Relaxed structures: amorphous SiO2/HfO2 with an oxide layer of 75% Al and 25% Be

Each slab has the added oxide between SiO2 below and HfO2 above. Learned potentials melted, quenched and relaxed it. DFT then relaxed only its middle, for up to 12 steps.

A slab (Al6Be2Hf24O107Si24), relaxed in r2SCAN:
163
Lattice="10.5 0 0 0 10.5 0 0 0 28" pbc="T T F"
O 6.974 1.133 5.111
O 1.548 0.157 5.336
O 4.211 0.313 5.292
O 9.504 0.503 5.301
O 8.792 3.213 5.301
Si 8.408 1.641 5.7
O 10.424 8.464 5.829
O 9.564 5.928 5.949
Si 5.689 0.572 5.962
Si 2.854 0.858 6.008
Si 0.152 10.073 5.995
O 3.076 2.492 6.083
Si 8.686 4.574 6.247
O 7.142 5.053 6.228
O 6.045 9.573 6.456
Si 9.586 7.378 6.726
O 4.683 4.481 6.845
O 8.088 7.968 6.826
O 5.433 1.809 6.999
Si 4.251 2.934 7.144
O 8.391 1.663 7.335
Si 5.97 5.375 7.292
O 5.741 6.997 7.371
Si 6.633 8.383 7.369
O 2.651 0.529 7.618
O 0.215 10.229 7.63
O 0.504 2.255 7.673
O 9.149 4.119 7.74
Si 9.465 2.589 8.137
Si 1.196 0.878 8.252
O 10.138 7.206 8.26
O 3.826 2.789 8.684
O 6.43 4.784 8.728
O 6.766 9.087 8.811
O 1.912 8.328 9.068
Si 0.583 7.503 9.514
O 4.329 9.415 9.491
O 9.266 2.309 9.695
O 1.201 0.854 9.838
O 1.071 6.082 10.054
Si 3.085 8.584 10.143
Si 5.822 9.318 10.082
Si 3.897 2.982 10.287
Si 6.497 4.45 10.31
O 5.472 3.249 10.638
O 3.661 7.114 10.582
O 2.881 4.203 10.681
O 10.353 8.379 10.699
O 8 4.204 10.86
O 6.337 0.05 11.015
Si 9.317 3.245 11.003
Si 1.516 4.976 11.135
Al 2.204 0.606 11.19
O 3.525 1.696 11.153
O 0.237 3.973 11.155
O 5.911 5.661 11.185
O 5.896 8.153 11.236
O 2.581 9.428 11.407
Si 4.943 6.86 11.529
Si 9.832 8.597 12.201
O 8.5 9.555 12.161
O 9.203 2.308 12.3
Si 7.049 10.153 12.406
O 1.737 5.641 12.573
O 9.472 7.104 12.74
O 1.541 1.157 12.84
O 4.312 6.621 13.024
O 6.973 1.078 13.329
O 0.244 9.322 13.326
Be 2.754 6.291 13.386
O 6.227 9.356 13.595
Al 8.394 2.056 13.735
O 3.951 0.416 13.826
Si 2.736 1.412 13.939
O 7.581 5.618 13.867
Al 0.409 0.363 14.038
Si 8.81 6.604 14.099
O 3.188 2.964 14.157
Al 5.57 0.493 14.401
Be 4.556 6.403 14.57
O 9.469 1.052 14.803
O 8.117 3.183 15.018
O 5.199 4.646 15.002
O 2.894 6.46 14.959
O 8.295 7.936 14.973
O 1.733 0.957 15.23
Al 7.049 4.614 15.165
Al 6.648 8.621 15.205
Si 4.302 3.319 15.273
O 9.759 6.017 15.323
O 5.38 2.09 15.351
O 5.535 7.266 15.394
O 6.11 10.22 15.928
Hf 9.082 1.895 16.689
O 3.542 3.261 16.735
O 7.21 5.537 16.735
Hf 2.268 6.982 16.776
O 0.289 2.992 16.939
Hf 9.043 7.001 16.874
O 0.379 8.011 16.953
O 7.26 8.123 17.123
O 3.785 8.315 17.079
O 7.228 2.895 17.195
O 3.799 0.744 17.261
Hf 5.822 1.372 17.337
Hf 1.903 1.545 17.311
O 0.037 0.479 17.377
O 3.832 5.796 17.37
Hf 5.52 6.854 17.413
O 7.859 0.537 17.664
O 1.459 5.55 17.945
O 9.156 5.506 18.348
Hf 7.43 4.313 18.536
Hf 0.444 9.322 18.541
Hf 0.266 4.189 18.571
Hf 3.899 4.191 18.561
Hf 7.25 9.422 18.634
Hf 3.771 9.624 18.576
O 2.003 0.168 18.817
O 5.699 5.335 18.845
O 5.596 0.082 18.877
O 5.376 2.808 18.94
O 9.057 2.95 19.024
O 2.091 2.977 18.966
O 5.551 8.108 19.05
O 2.076 8.152 19.02
O 9.094 8.426 18.967
O 0.312 4.07 20.686
O 3.804 4.071 20.683
O 7.316 4.068 20.686
O 0.311 9.319 20.679
O 3.808 9.318 20.678
O 7.316 9.318 20.68
O 0.309 1.542 20.881
O 3.807 1.541 20.878
O 7.312 1.541 20.876
O 0.308 6.789 20.879
O 3.81 6.79 20.879
O 7.308 6.789 20.875
Hf 2.058 2.657 21.17
Hf 5.559 2.655 21.163
Hf 9.061 2.659 21.168
Hf 2.058 7.904 21.161
Hf 5.56 7.905 21.163
Hf 9.059 7.907 21.161
Hf 0.309 0.067 22.267
Hf 3.808 0.066 22.265
Hf 7.311 0.07 22.265
Hf 0.308 5.319 22.272
Hf 3.808 5.319 22.27
Hf 7.309 5.321 22.269
O 2.061 4.023 22.646
O 5.556 4.024 22.634
O 9.064 4.024 22.645
O 2.061 9.27 22.635
O 5.56 9.273 22.634
O 9.062 9.273 22.636
O 2.058 1.212 22.696
O 5.56 1.214 22.688
O 9.058 1.216 22.695
O 2.057 6.466 22.693
O 5.56 6.466 22.696
O 9.055 6.468 22.693

A slab (Al6Be2Hf24O107Si24), relaxed in r2SCAN:
163
Lattice="10.5 0 0 0 10.5 0 0 0 28" pbc="T T F"
O 3.003 5.303 5.188
O 2.218 7.992 5.221
O 0.328 6.162 5.421
O 0.389 10.054 5.458
O 3.948 2.685 5.742
Si 1.937 6.441 5.726
O 3.007 0.001 5.751
O 8.006 0.011 5.879
O 9.13 8.247 5.947
Si 4.059 4.326 6.034
O 5.602 4.932 5.968
Si 1.809 9.397 5.983
O 8.254 5.712 6.186
Si 9.46 9.825 6.242
Si 9.542 6.713 6.299
Si 3.913 1.186 6.46
O 5.473 0.71 6.616
Si 6.841 5.403 6.965
Si 6.946 0.243 7.122
O 2.064 6.485 7.351
O 3.537 4.511 7.515
O 1.465 8.93 7.546
O 9.767 10.467 7.732
O 6.519 6.773 7.789
O 10.076 6.903 7.826
O 3.166 1.264 7.906
O 7.048 4.171 8.021
O 6.835 9.361 7.993
O 7.665 1.368 8.074
Si 1.074 7.456 8.187
Si 9.141 1.09 8.748
Si 6.793 7.977 8.848
O 10.055 2.446 8.984
Si 2.857 4.543 8.997
O 1.196 4.61 9.13
Si 3.544 1.613 9.426
Si 7.442 4.342 9.601
O 5.125 1.49 9.718
O 3.109 3.129 9.745
O 1.413 7.542 9.734
O 8.099 7.75 9.747
Si 10.43 3.803 9.815
O 9.043 4.687 9.787
O 3.702 5.691 9.799
O 5.451 7.82 9.777
O 8.884 0.378 10.192
O 6.364 5.398 10.189
O 2.725 0.563 10.326
O 7.197 2.985 10.414
Si 5.069 6.35 10.382
Si 5.958 2.104 10.981
Si 1.119 7.78 11.299
Si 8.466 7.774 11.324
O 0.34 3.442 11.359
O 10.043 7.907 11.492
Si 8.164 0.199 11.646
O 6.698 0.886 11.729
Si 2.406 0.124 11.829
O 1.689 9.196 11.835
O 4.969 2.915 11.937
O 4.883 6.624 11.958
O 7.815 9.122 11.959
O 1.669 6.542 12.154
O 8.024 6.471 12.154
O 1.563 1.334 12.509
Si 1.022 2.844 12.707
O 3.773 10.387 12.675
O 9.13 0.762 12.765
O 2.34 3.781 13.139
Al 4.159 3.326 13.403
Si 4.892 6.45 13.532
Al 8.506 6.224 13.766
O 10.452 2.891 13.965
O 4.865 4.884 13.972
Hf 1.73 5.784 13.976
Si 4.478 0.243 14.069
O 3.515 7.168 14.063
Al 9.554 1.226 14.347
O 10.172 5.586 14.261
O 5.938 10.117 14.29
O 4.386 1.83 14.374
O 6.143 7.145 14.358
O 8.629 7.785 14.619
Al 7.115 8.861 14.845
O 7.725 5.133 14.943
O 1.196 7.645 15.006
O 0.467 0.469 15.088
O 8.314 2.311 15.204
Al 2.841 8.237 15.288
O 3.62 9.884 15.31
O 8.176 10.378 15.348
Be 7.282 1.182 15.494
O 2.684 5.016 15.542
Be 6.533 5.972 15.453
Hf 9.381 4.055 15.648
Al 10.054 7.443 15.636
O 6.712 8.707 16.636
Hf 1.18 0.818 16.792
O 0.16 2.948 16.83
O 9.761 6.029 16.78
O 5.873 6.106 16.823
O 3.242 7.377 16.776
O 6.338 1.116 16.863
O 3.033 1.702 16.908
O 9.764 8.619 16.975
Hf 3.862 5.386 17.062
Hf 4.402 0.153 17.253
Hf 8.203 10.042 17.432
O 2.321 9.795 17.643
O 9.881 0.611 17.665
O 8.129 3.499 17.726
O 4.866 3.695 17.872
O 2.456 4.596 18.226
Hf 6.282 7.524 18.322
Hf 6.439 2.599 18.388
Hf 9.608 7.261 18.449
O 4.742 9.118 18.448
Hf 9.689 2.395 18.515
Hf 2.985 2.81 18.597
Hf 2.85 8.086 18.593
O 8.005 8.738 18.847
O 7.948 1.227 19.017
O 4.62 1.347 18.967
O 1.186 1.751 18.971
O 7.905 6.294 19.001
O 4.43 6.602 18.965
O 1.082 7.047 18.967
O 2.801 7.792 20.639
O 6.305 7.796 20.638
O 9.808 7.793 20.636
O 2.801 2.545 20.655
O 6.298 2.545 20.652
O 9.799 2.547 20.653
O 2.803 0.017 20.843
O 6.301 0.019 20.847
O 9.804 0.019 20.84
O 2.805 5.263 20.838
O 6.303 5.266 20.831
O 9.803 5.265 20.836
Hf 1.053 1.133 21.135
Hf 4.552 1.134 21.139
Hf 8.053 1.134 21.136
Hf 1.054 6.38 21.119
Hf 4.553 6.382 21.118
Hf 8.053 6.383 21.117
Hf 2.803 3.798 22.237
Hf 6.302 3.801 22.232
Hf 9.801 3.799 22.235
Hf 2.803 9.041 22.227
Hf 6.303 9.043 22.228
Hf 9.805 9.042 22.224
O 1.048 2.5 22.609
O 4.554 2.503 22.612
O 8.051 2.505 22.608
O 1.053 7.744 22.595
O 4.556 7.749 22.59
O 8.056 7.75 22.59
O 1.053 4.942 22.652
O 4.554 4.947 22.653
O 8.05 4.948 22.651
O 1.053 10.186 22.656
O 4.55 10.19 22.662
O 8.056 10.191 22.657

A slab (Al6Be2Hf24O107Si24), relaxed in r2SCAN:
163
Lattice="10.5 0 0 0 10.5 0 0 0 28" pbc="T T F"
O 2.867 2.865 5.237
O 5.545 3.432 5.204
O 0.218 3.483 5.199
O 0.972 0.906 5.336
O 7.656 1.917 5.273
O 0.403 8.743 5.393
O 8.999 10.304 5.392
O 10.279 6.094 5.51
O 8.203 4.44 5.608
Si 1.363 2.436 5.726
Si 7.058 3.302 5.821
O 2.228 7.192 5.922
Si 0.024 10.211 5.914
Si 9.795 4.607 5.96
Si 7.805 0.562 6.138
Si 4.264 2.882 6.083
Si 0.621 7.326 6.133
O 6.435 10.212 6.133
O 4.045 9.175 6.383
O 4.459 1.349 6.612
Si 3.308 7.849 6.931
Si 5.028 10.358 6.916
O 4.31 6.599 7.221
O 1.403 2.57 7.348
O 4.238 3.925 7.341
O 6.815 3.069 7.392
O 10.083 4.404 7.571
O 0.079 10.281 7.551
O 8.265 0.832 7.683
O 0.199 7.421 7.717
O 2.075 5.135 7.753
Si 3.682 5.298 7.974
Si 1.043 3.939 8.147
O 2.537 8.238 8.32
O 5.268 10.115 8.495
Si 9.358 0.05 8.604
Si 7.203 3.527 8.929
Si 1.142 7.825 8.969
O 8.477 9.322 9.122
O 7.534 5.088 9.277
O 3.962 5.171 9.548
O 8.476 2.842 9.621
O 0.683 3.467 9.648
O 10.018 0.981 9.747
O 5.842 3.195 9.762
O 0.457 9.003 9.843
Si 4.923 9.835 10.115
Si 9.948 2.54 10.212
O 1.748 6.849 10.151
O 7.397 7.339 10.281
Si 4.9 4.289 10.543
Si 7.811 8.84 10.495
O 3.849 8.605 10.589
Si 7.331 5.818 10.743
O 4.298 0.618 10.805
O 6.408 9.594 10.803
O 5.832 5.428 11.194
Si 2.672 7.67 11.236
Si 0.135 9.305 11.41
O 4.091 3.346 11.569
O 9.02 8.996 11.627
O 10.035 2.8 11.788
O 0.509 0.225 11.977
Al 4.803 1.762 11.959
O 8.285 5.657 12.035
O 1.355 8.334 12.127
O 3.318 6.755 12.39
O 6.379 1.557 12.682
Si 10.27 2.901 13.375
O 5.336 4.34 13.464
Al 0.978 0.291 13.632
O 3.893 1.878 13.585
O 2.681 4.527 13.667
Al 8.197 6.071 13.723
Si 3.977 3.513 13.824
Si 2.911 6.124 13.821
O 10.313 4.431 13.897
Be 1.387 8.483 13.851
O 0.962 1.981 13.991
O 2.467 9.842 13.963
Hf 7.422 0.847 14.114
O 8.944 2.213 14.072
O 6.716 7.016 14.184
O 0.122 9.331 14.248
O 1.532 6.837 14.389
O 5.692 9.99 14.5
O 9.419 6.979 14.642
O 7.746 4.735 14.901
O 4.015 6.51 14.945
Hf 3.904 0.183 15.038
Al 0.145 5.754 14.99
Hf 5.79 5.311 15.084
Al 6.516 8.515 15.119
Be 9.559 8.568 15.132
O 8.091 9.473 15.084
O 4.294 3.621 15.44
O 7.422 1.576 15.939
Hf 8.703 3.351 16.168
O 3.626 9.275 16.412
O 10.332 4.87 16.52
O 5.785 7.925 16.593
O 3.68 1.355 16.724
O 9.878 8.872 16.733
O 9.877 1.748 16.881
Hf 8.702 0.024 17.012
O 5.187 5.298 17.005
Hf 3.74 7.062 17.078
Hf 3.691 3.498 17.376
O 2.589 5.289 17.367
O 7.605 3.95 17.605
O 2.027 7.754 17.719
Al 3.42 10.406 17.793
O 7.228 10.031 18.045
O 1.942 3.048 18.224
O 1.757 10.479 18.307
Hf 0.735 5.01 18.399
Hf 0.494 8.629 18.438
Hf 0.57 1.653 18.553
Hf 6.382 5.135 18.626
Hf 6.166 8.496 18.583
O 7.296 6.853 18.731
O 4.82 3.571 18.943
O 10.285 6.76 18.923
O 4.616 6.965 18.898
O 9.79 10.43 18.882
O 10.054 3.45 18.99
O 4.601 9.983 18.952
O 0.661 1.603 20.621
O 5.91 1.602 20.619
O 0.662 5.104 20.622
O 5.912 5.104 20.622
O 0.662 8.602 20.621
O 5.912 8.602 20.622
O 3.383 1.601 20.816
O 8.633 1.6 20.815
O 3.383 5.099 20.816
O 8.634 5.099 20.817
O 3.384 8.598 20.817
O 8.633 8.6 20.817
Hf 4.497 3.349 21.104
Hf 9.748 3.349 21.105
Hf 4.498 6.849 21.106
Hf 9.748 6.851 21.105
Hf 4.496 10.35 21.104
Hf 9.747 10.35 21.104
Hf 1.911 1.598 22.205
Hf 7.16 1.598 22.205
Hf 1.911 5.098 22.207
Hf 7.162 5.098 22.206
Hf 1.912 8.597 22.206
Hf 7.161 8.598 22.205
O 3.057 3.348 22.63
O 8.307 3.348 22.629
O 0.615 3.352 22.579
O 5.866 3.352 22.577
O 3.056 6.846 22.629
O 8.306 6.848 22.629
O 0.615 6.854 22.581
O 5.865 6.852 22.58
O 3.057 10.348 22.627
O 8.307 10.348 22.627
O 0.616 10.352 22.578
O 5.865 10.353 22.578

A slab (Al6Be2Hf24O107Si24), relaxed in r2SCAN:
163
Lattice="10.5 0 0 0 10.5 0 0 0 28" pbc="T T F"
O 1.528 5.65 5.136
O 10.086 7.745 5.235
O 2.357 2.89 5.337
O 7.409 8.107 5.323
O 4.692 8.739 5.276
O 2.846 0.21 5.384
O 0.362 1.265 5.411
O 3.949 4.829 5.76
Si 0.961 7.053 5.817
O 2.122 8.178 5.755
O 8.904 10.155 5.804
Si 1.901 1.433 5.899
Si 2.369 4.428 5.89
O 8.444 2.309 6.036
O 6.804 4.389 6.049
Si 8.849 8.543 5.956
Si 3.306 9.261 5.983
Si 5.981 8.136 6.087
Si 9.491 1.085 6.256
Si 5.364 5.053 6.53
O 5.612 6.641 6.57
Si 8.04 3.655 6.859
O 9.398 4.539 7.111
O 1.598 4.3 7.346
O 0.579 6.617 7.334
O 6.166 9.104 7.394
O 1.927 1.31 7.531
O 8.875 8.168 7.53
O 3.611 9.394 7.582
O 9.86 1.13 7.843
Si 0.256 5.11 7.849
O 5.057 4.369 7.961
O 7.438 3.297 8.337
Si 4.966 9.235 8.473
Si 0.757 1.27 8.648
Si 6.066 3.778 9.097
O 4.853 7.701 9.128
Si 9.257 8.02 9.084
O 0.207 4.968 9.415
O 0.341 8.145 9.392
O 1.179 0.026 9.515
O 8.739 6.55 9.601
O 0.627 2.463 9.736
O 5.237 2.536 9.746
O 5.228 10.281 9.683
O 2.522 6.072 9.901
Si 3.682 7.226 10.15
O 2.795 8.552 10.133
O 8.589 9.11 10.09
O 6.273 4.834 10.346
Si 1.302 9.133 10.266
Si 1.159 5.536 10.573
O 2.844 2.03 10.972
Si 4.387 2.446 11.115
Si 1.359 2.66 11.162
Si 9.003 6.179 11.184
Si 5.405 10.205 11.303
O 4.475 6.515 11.385
O 1.451 4.259 11.548
O 0.148 6.467 11.462
Si 5.357 5.185 11.672
Si 8.211 8.92 11.679
O 8.813 4.674 11.773
O 1.081 9.354 11.802
O 6.87 9.801 11.778
O 4.431 3.851 11.883
O 8.061 7.281 11.933
O 5.149 1.251 11.998
O 4.353 9.301 12.042
O 0.556 2.136 12.47
O 9.182 9.386 12.838
Be 0.158 9.084 12.905
O 5.967 5.431 13.149
Hf 9.754 4.119 13.44
Be 4.526 9.079 13.501
Al 4.821 1.156 13.985
O 3.101 1.319 13.982
Al 1.415 1.649 13.99
O 9.712 5.899 14.122
O 3.831 7.858 14.096
O 0.822 8.329 14.143
O 5.433 10.001 14.382
O 2.747 5.66 14.5
O 5.876 2.357 14.646
O 1.043 3.485 14.57
Al 2.218 7.359 14.567
O 0.353 0.488 14.748
Hf 5.192 6.391 14.714
O 6.891 7.429 14.811
O 8.674 3.562 15.019
Al 8.595 6.878 15.072
Si 2.124 4.436 15.377
O 8.956 8.435 15.816
Hf 0.26 9.364 15.789
Hf 6.732 3.347 16.024
O 3.279 3.567 15.989
Hf 6.712 9.283 16.061
O 5.625 5.092 16.252
O 1.916 7.759 16.298
O 7.939 0.281 16.4
O 1.198 5.155 16.54
O 8.638 5.812 16.535
O 4.807 7.561 16.452
O 1.863 10.25 16.789
Hf 9.851 4.063 16.909
O 5.111 10.242 16.952
Hf 3.476 9.035 17.181
O 0.418 2.484 17.403
O 5.564 2.569 17.498
O 8.234 2.984 17.531
Al 4.021 3.503 17.55
O 6.946 7.96 17.769
Hf 8.504 1.07 18.126
Hf 5.217 6.428 18.13
Hf 1.452 6.593 18.1
O 10.406 7.753 18.106
Hf 1.612 1.148 18.213
Hf 8.535 6.855 18.253
Al 5.026 0.99 18.374
O 3.302 2.185 18.379
O 3.71 5.012 18.454
O 3.276 7.576 18.521
O 10.259 0.126 18.616
O 10.235 5.185 18.617
O 6.903 5.488 18.704
O 6.771 0.323 18.768
O 3.45 10.324 18.757
O 1.589 1.184 20.303
O 5.09 1.183 20.305
O 8.592 1.185 20.304
O 1.592 6.432 20.302
O 5.09 6.433 20.3
O 8.59 6.435 20.302
O 1.594 3.907 20.498
O 5.092 3.906 20.499
O 8.592 3.908 20.498
O 1.596 9.158 20.5
O 5.093 9.156 20.5
O 8.592 9.158 20.499
Hf 3.343 5.021 20.786
Hf 6.842 5.022 20.786
Hf 10.343 5.021 20.785
Hf 3.345 10.271 20.79
Hf 6.843 10.272 20.789
Hf 10.344 10.271 20.787
Hf 1.593 2.435 21.887
Hf 5.093 2.436 21.889
Hf 8.593 2.436 21.887
Hf 1.594 7.685 21.886
Hf 5.092 7.684 21.887
Hf 8.591 7.686 21.886
O 3.34 1.143 22.259
O 6.842 1.143 22.259
O 10.343 1.139 22.259
O 3.343 3.584 22.316
O 6.843 3.583 22.313
O 10.343 3.581 22.31
O 3.345 6.393 22.256
O 6.841 6.392 22.257
O 10.341 6.39 22.257
O 3.343 8.833 22.318
O 6.842 8.833 22.315
O 10.343 8.83 22.31

A slab (Al6Be2Hf24O107Si24), relaxed in r2SCAN:
163
Lattice="10.5 0 0 0 10.5 0 0 0 28" pbc="T T F"
O 2.196 9.582 5.123
O 3.457 1.497 5.262
O 4.907 9.695 5.281
O 2.229 6.995 5.408
O 3.56 4.339 5.505
O 10.252 8.343 5.638
Si 3.481 10.419 5.693
Si 1.383 8.343 5.842
O 7.583 8.795 5.893
Si 3.714 2.834 6.192
Si 2.72 5.62 6.172
O 10.402 2.577 6.403
Si 6.082 9.27 6.358
O 9.355 0.16 6.478
O 1.267 4.969 6.492
Si 9.071 9.065 6.549
O 5.261 2.635 6.712
O 6.335 0.138 7.173
Si 0.986 3.529 7.167
O 5.471 8.047 7.222
Si 9.438 1.567 7.259
O 2.467 2.821 7.289
O 3.37 10.364 7.333
O 7.912 2.169 7.412
O 3.667 6.087 7.418
O 1.453 8.596 7.448
Si 6.341 1.71 7.528
O 9.073 8.654 8.138
Si 4.519 7.212 8.23
Si 2.511 9.425 8.351
O 0.241 3.894 8.54
O 10.253 1.353 8.653
O 9.43 6.233 8.878
O 3.45 8.221 8.941
O 5.867 1.758 9.116
O 5.414 6.471 9.413
Si 9.361 7.729 9.412
O 1.857 10.45 9.402
Si 10.139 4.96 9.577
Si 0.639 0.913 9.898
O 0.305 8.195 10.036
O 8.875 4.242 10.295
Si 5.115 1.572 10.53
O 1.188 2.271 10.574
O 3.759 2.451 10.581
O 0.689 5.474 10.669
O 8.332 7.738 10.657
O 3.451 6.466 10.943
O 4.684 0.064 10.958
O 10.347 0.057 11.04
Si 4.996 6.766 10.988
O 5.53 8.263 11.153
Si 0.399 9.07 11.39
Si 2.446 2.597 11.51
Al 2.064 5.779 11.63
O 6.021 1.949 11.805
Si 8.505 4.169 11.835
O 1.947 9.196 11.865
O 2.497 4.13 12.124
O 6.915 4.222 12.129
Si 5.279 9.543 12.057
Al 8.782 7.291 12.259
O 9.11 2.853 12.481
O 5.455 6.215 12.539
O 10.169 8.293 12.611
O 8.999 5.544 12.671
O 2.35 1.739 12.878
Si 6.075 3.085 12.939
O 6.531 9.907 12.97
O 2.102 6.834 13.088
Si 2.579 8.372 13.082
O 4.101 9.066 13.226
O 4.692 3.594 13.531
Be 3.237 3.913 13.525
O 7.542 7.524 13.511
Si 6.301 6.512 13.88
Al 8.761 2.508 14.127
O 6.945 2.529 14.24
O 10.083 1.255 14.345
Be 8.893 5.333 14.322
O 2.147 8.923 14.583
O 2.169 3.824 14.66
O 7.087 5.31 14.71
Hf 1.639 1.812 14.753
O 9.223 9.106 14.822
Hf 7.093 9.201 14.787
O 9.435 3.954 14.891
O 9.913 6.316 15.044
O 5.587 7.455 15.043
Al 3.776 9.741 15.225
O 5.474 10.364 15.307
Si 9.53 0.111 15.369
Hf 0.451 7.979 15.361
O 7.983 0.561 15.539
O 3.033 0.788 15.47
Hf 0.688 4.73 15.74
O 1.849 6.489 15.949
Al 6.592 4.424 16.205
Hf 6.033 1.52 16.343
O 0.299 10.315 16.306
O 0.788 2.715 16.437
O 5.074 3.479 16.463
O 7.572 3.052 16.794
O 7.174 8.589 16.823
O 3.906 8.911 16.844
Hf 5.459 7.505 17.238
O 0.434 8.043 17.324
O 6.187 5.653 17.381
O 4.691 1.136 17.711
O 0.844 4.964 17.734
Hf 1.841 6.698 17.938
O 7.171 0.631 17.973
O 3.796 6.211 18.013
Hf 4.469 4.247 18.317
Hf 0.812 2.706 18.408
Hf 0.397 9.901 18.424
O 1.993 0.774 18.485
O 9.84 1.16 18.452
Al 7.492 9.449 18.462
Hf 3.703 10.222 18.517
Hf 7.966 2.352 18.619
O 2.702 3.438 18.909
O 5.846 8.719 18.922
O 6.071 3.299 19.049
O 9.526 3.506 19.044
O 2.269 8.63 18.982
O 9.156 8.999 18.956
O 0.687 4.807 20.648
O 4.186 4.806 20.649
O 7.689 4.808 20.648
O 0.687 10.055 20.63
O 4.184 10.054 20.63
O 7.686 10.055 20.632
O 0.689 2.284 20.839
O 4.191 2.281 20.838
O 7.69 2.284 20.84
O 0.687 7.529 20.831
O 4.188 7.529 20.833
O 7.688 7.529 20.832
Hf 2.44 3.398 21.134
Hf 5.939 3.398 21.135
Hf 9.439 3.4 21.134
Hf 2.438 8.646 21.115
Hf 5.939 8.646 21.114
Hf 9.438 8.645 21.115
Hf 0.689 0.809 22.218
Hf 4.189 0.808 22.217
Hf 7.69 0.809 22.219
Hf 0.688 6.065 22.227
Hf 4.188 6.066 22.228
Hf 7.687 6.066 22.229
O 2.436 4.774 22.603
O 5.938 4.774 22.603
O 9.437 4.774 22.604
O 2.437 7.215 22.648
O 5.938 7.216 22.65
O 9.438 7.215 22.65
O 2.439 10.021 22.583
O 5.937 10.02 22.581
O 9.441 10.018 22.582
O 2.439 1.959 22.654
O 5.941 1.958 22.657
O 9.439 1.958 22.656

A slab (Al6Be2Hf24O107Si24), relaxed in r2SCAN:
163
Lattice="10.5 0 0 0 10.5 0 0 0 29" pbc="T T F"
O 2.8 1.732 5.487
O 3.78 4.45 5.581
O 2.109 9.531 5.72
O 5.702 6.305 5.836
O 2.849 6.98 5.913
Si 4.111 5.93 6.231
Si 3.501 2.99 6.27
O 8.087 7.658 6.306
Si 2.239 0.499 6.418
O 0.204 7.961 6.618
Si 1.842 8.138 6.562
O 8.111 5.045 6.708
Si 7.133 6.383 6.708
O 0.777 1.049 6.845
O 4.866 2.257 6.76
O 9.102 10.183 6.823
O 8.94 2.442 7.133
Si 9.228 8.556 7.075
Si 9.775 1.052 7.432
O 2.535 3.349 7.534
O 3.264 0.193 7.699
Si 8.142 3.76 7.734
O 4.159 5.885 7.855
O 6.579 3.515 8.011
O 2.259 8.384 8.13
Si 5.511 2.351 8.234
O 6.653 6.576 8.25
O 4.837 8.443 8.264
Si 3.508 9.333 8.594
Si 5.133 6.892 8.699
O 8.918 8.432 8.666
O 6.283 1.079 8.88
O 9.939 0.973 9.052
Si 2.794 3.078 9.104
O 8.663 4.085 9.245
O 4.367 2.756 9.303
O 1.785 1.959 9.592
O 2.575 4.347 10.12
O 3.217 9.676 10.137
Si 0.395 1.49 10.243
O 4.912 6.654 10.236
Si 8.612 8.552 10.227
O 7.924 10.018 10.324
Si 6.909 0.77 10.367
Si 8.659 3.417 10.721
O 7.729 7.257 10.745
O 7.565 2.198 10.857
O 10.103 2.695 11.008
O 0.85 0.246 11.155
O 9.912 8.448 11.161
O 5.775 0.249 11.404
O 1.043 6.03 11.4
Si 2.276 9.995 11.43
Si 2.29 5.022 11.553
O 8.386 4.707 11.695
Si 4.894 6.728 11.834
Si 7.784 6.2 11.992
O 3.561 5.871 12.207
O 3.121 0.532 12.327
O 4.945 8.288 12.281
O 1.959 8.644 12.259
O 6.229 6.01 12.453
Hf 0.41 7.49 12.517
Si 5.805 9.646 12.612
O 1.87 3.913 12.699
O 7.325 9.322 12.964
O 8.74 6.934 13.155
Si 3.633 0.534 13.85
Al 8.487 8.563 13.925
O 5.1 10.337 13.908
Si 0.996 4.185 14.051
O 10.168 3.333 14.244
O 0.936 5.867 14.162
O 10.194 8.994 14.174
O 3.726 2.026 14.379
O 2.585 10.1 14.689
Be 9.796 2.166 15.11
O 4.109 5.058 15.197
O 6.477 7.026 15.221
Al 3.646 3.355 15.411
O 1.933 3.928 15.422
O 6.642 4.101 15.458
O 7.86 9.156 15.599
Hf 1.012 9.702 15.639
O 8.36 1.73 15.69
Al 5.718 5.537 15.688
O 0.386 1.225 15.813
Hf 2.293 6.132 15.761
O 3.553 7.56 16.132
O 0.79 7.705 16.309
Si 7.012 7.949 16.394
Al 8.169 0.174 16.483
Hf 6.766 2.661 16.668
O 4.632 2.618 16.83
O 8.209 7.237 17.25
O 6.715 0.596 17.399
Al 10.051 7.061 17.356
O 5.896 8.538 17.406
O 10.037 5.338 17.473
O 5.557 5.782 17.52
O 9.581 10.338 17.504
O 2.025 10.417 17.458
O 2.708 5.561 17.623
Hf 0.671 1.465 17.838
Hf 4.088 7.307 18.023
O 7.284 3.596 18.34
Al 3.966 2.169 18.412
O 2.255 2.688 18.409
O 9.924 2.712 18.657
O 2.249 7.938 18.73
Be 8.222 7.297 18.918
O 9.833 7.787 18.956
Hf 9.505 4.537 19.133
Hf 6.124 9.94 19.075
Hf 5.996 4.837 19.239
Hf 2.597 4.59 19.308
Hf 2.597 9.697 19.284
O 4.272 0.756 19.415
O 4.482 3.502 19.397
O 4.464 8.8 19.397
Hf 9.313 9.691 19.427
O 7.556 8.58 19.453
O 0.71 0.312 19.692
O 7.833 5.889 19.689
O 7.797 0.534 19.834
O 0.784 5.291 19.82
O 4.212 5.967 19.776
O 2.527 4.638 21.429
O 6.027 4.637 21.431
O 9.527 4.639 21.432
O 2.528 9.887 21.429
O 6.027 9.888 21.43
O 9.526 9.889 21.429
O 2.528 1.914 21.625
O 6.028 1.915 21.627
O 9.527 1.916 21.626
O 2.528 7.165 21.627
O 6.029 7.164 21.626
O 9.529 7.167 21.623
Hf 0.776 0.803 21.911
Hf 4.278 0.802 21.914
Hf 7.776 0.803 21.914
Hf 0.777 6.053 21.914
Hf 4.277 6.053 21.914
Hf 7.778 6.052 21.914
Hf 2.528 3.388 23.012
Hf 6.027 3.39 23.015
Hf 9.528 3.388 23.015
Hf 2.528 8.638 23.014
Hf 6.029 8.637 23.014
Hf 9.528 8.637 23.012
O 0.777 2.242 23.437
O 4.277 2.242 23.438
O 7.778 2.244 23.439
O 0.78 4.683 23.386
O 4.274 4.683 23.387
O 7.774 4.684 23.389
O 0.776 7.492 23.439
O 4.278 7.492 23.439
O 7.78 7.492 23.439
O 0.776 9.933 23.385
O 4.277 9.932 23.387
O 7.776 9.933 23.387
